Relaxed surfaces of MoPd7 (Fm-3m)

Miller indices refer to the conventional cell with roughly a = 7.8 Å. A slab's termination, or an adsorbate's site, needn't be the most stable one. Unless it was free, the lattice is the bulk crystal's, which may come from another functional.

A (111) slab (3 Mo and 21 Pd atoms, net moment 4 μB), relaxed in r2SCAN with the first 8 atoms held:
24
Lattice="5.5278 0 0 -2.7639 4.7872 0 0 0 25.8635" pbc="T T F"
Pd 0 1.596 11.803
Pd 2.764 1.596 11.803
Pd -1.382 3.989 11.803
Pd 1.382 3.989 11.803
Pd 1.382 0.798 14.06
Pd 4.146 0.798 14.06
Mo 0 3.191 14.06
Pd 2.764 3.191 14.06
Pd 1.361 0.786 7.32
Pd 4.167 0.786 7.32
Pd 0 3.191 7.285
Pd 2.764 3.215 7.32
Mo 0 0 9.387
Pd -1.38 2.395 9.565
Pd 1.38 2.395 9.565
Pd 0 4.785 9.565
Pd 0 0 16.347
Pd -1.375 2.397 16.293
Pd 1.375 2.397 16.293
Pd 0 4.78 16.293
Mo 2.764 1.596 18.461
Pd 0 1.597 18.607
Pd -1.38 3.988 18.607
Pd 1.38 3.988 18.607

A (100) slab (3 Mo and 21 Pd atoms, net moment 4.9 μB), relaxed in r2SCAN with the first 8 atoms held:
24
Lattice="5.5278 0 0 0 5.5278 0 0 0 24.3518" pbc="T T F"
Pd 0 0 11.199
Pd 2.764 0 11.199
Pd 0 2.764 11.199
Mo 2.764 2.764 11.199
Pd 1.382 1.382 13.153
Pd 4.146 1.382 13.153
Pd 1.382 4.146 13.153
Pd 4.146 4.146 13.153
Pd 2.764 2.764 7.249
Pd 2.764 0 7.285
Pd 0 2.764 7.285
Mo 0 0 7.403
Pd 1.394 1.394 9.248
Pd 4.134 1.394 9.248
Pd 1.394 4.134 9.248
Pd 4.134 4.134 9.248
Pd 2.764 0 15.085
Pd 0 2.764 15.085
Pd 2.764 2.764 15.118
Mo 0 0 15.268
Pd 1.357 1.357 17.005
Pd 4.171 1.357 17.005
Pd 1.357 4.171 17.005
Pd 4.171 4.171 17.005

A (311) slab (5 Mo and 35 Pd atoms, net moment 5.6 μB), relaxed in r2SCAN with the first 16 atoms held:
40
Lattice="5.5278 0 0 -2.7639 9.1668 0 0 0 25.1867" pbc="T T F"
Pd 0 2.5 10.826
Pd 2.764 2.5 10.826
Pd -1.382 7.083 10.826
Pd 1.382 7.083 10.826
Pd 1.382 0.417 12.004
Pd 4.146 0.417 12.004
Mo 0 5 12.004
Pd 2.764 5 12.004
Pd 1.382 2.917 13.183
Pd 4.146 2.917 13.183
Pd 0 7.5 13.183
Pd 2.764 7.5 13.183
Pd 0 0.833 14.361
Mo 2.764 0.833 14.361
Pd -1.382 5.417 14.361
Pd 1.382 5.417 14.361
Pd 0 4.197 7.342
Mo 2.764 4.112 7.516
Pd -1.42 8.724 7.458
Pd 1.42 8.724 7.458
Pd 2.764 6.5 8.306
Pd 1.389 2.099 8.375
Pd 4.139 2.099 8.375
Pd 0 6.639 8.41
Mo 2.764 9.144 9.589
Pd 2.764 0.033 9.686
Pd -1.364 4.591 9.706
Pd 1.364 4.591 9.706
Pd 2.764 3.262 15.49
Pd -1.367 7.951 15.476
Pd 1.367 7.951 15.476
Pd 0 3.329 15.559
Pd 1.406 1.231 16.699
Pd 4.122 1.231 16.699
Mo 2.764 5.795 16.691
Pd 0 5.941 16.734
Pd 1.429 3.939 17.774
Pd 4.099 3.939 17.774
Pd 2.764 7.98 17.798
Pd 0 8.324 17.851

A (110) slab (4 Mo and 28 Pd atoms, net moment 5.9 μB), relaxed in r2SCAN with the first 16 atoms held:
32
Lattice="5.5278 0 0 0 7.8175 0 0 0 24.2536" pbc="T T F"
Pd 1.382 1.954 10.054
Pd 4.146 1.954 10.054
Pd 1.382 5.863 10.054
Pd 4.146 5.863 10.054
Pd 0 0 11.436
Pd 2.764 0 11.436
Pd 0 3.909 11.436
Mo 2.764 3.909 11.436
Pd 1.382 1.954 12.818
Pd 4.146 1.954 12.818
Pd 1.382 5.863 12.818
Pd 4.146 5.863 12.818
Mo 0 0 14.2
Pd 2.764 0 14.2
Pd 0 3.909 14.2
Pd 2.764 3.909 14.2
Pd 1.339 1.806 7.361
Pd 4.189 1.806 7.361
Pd 1.339 6.011 7.361
Pd 4.189 6.011 7.361
Mo 0 0 8.543
Pd 0 3.909 8.548
Pd 2.764 0 8.712
Pd 2.764 3.909 8.661
Pd 1.391 1.99 15.64
Pd 4.137 1.99 15.64
Pd 1.391 5.827 15.64
Pd 4.137 5.827 15.64
Pd 0 0 16.779
Mo 2.764 3.909 16.806
Pd 2.764 0 16.906
Pd 0 3.909 16.98
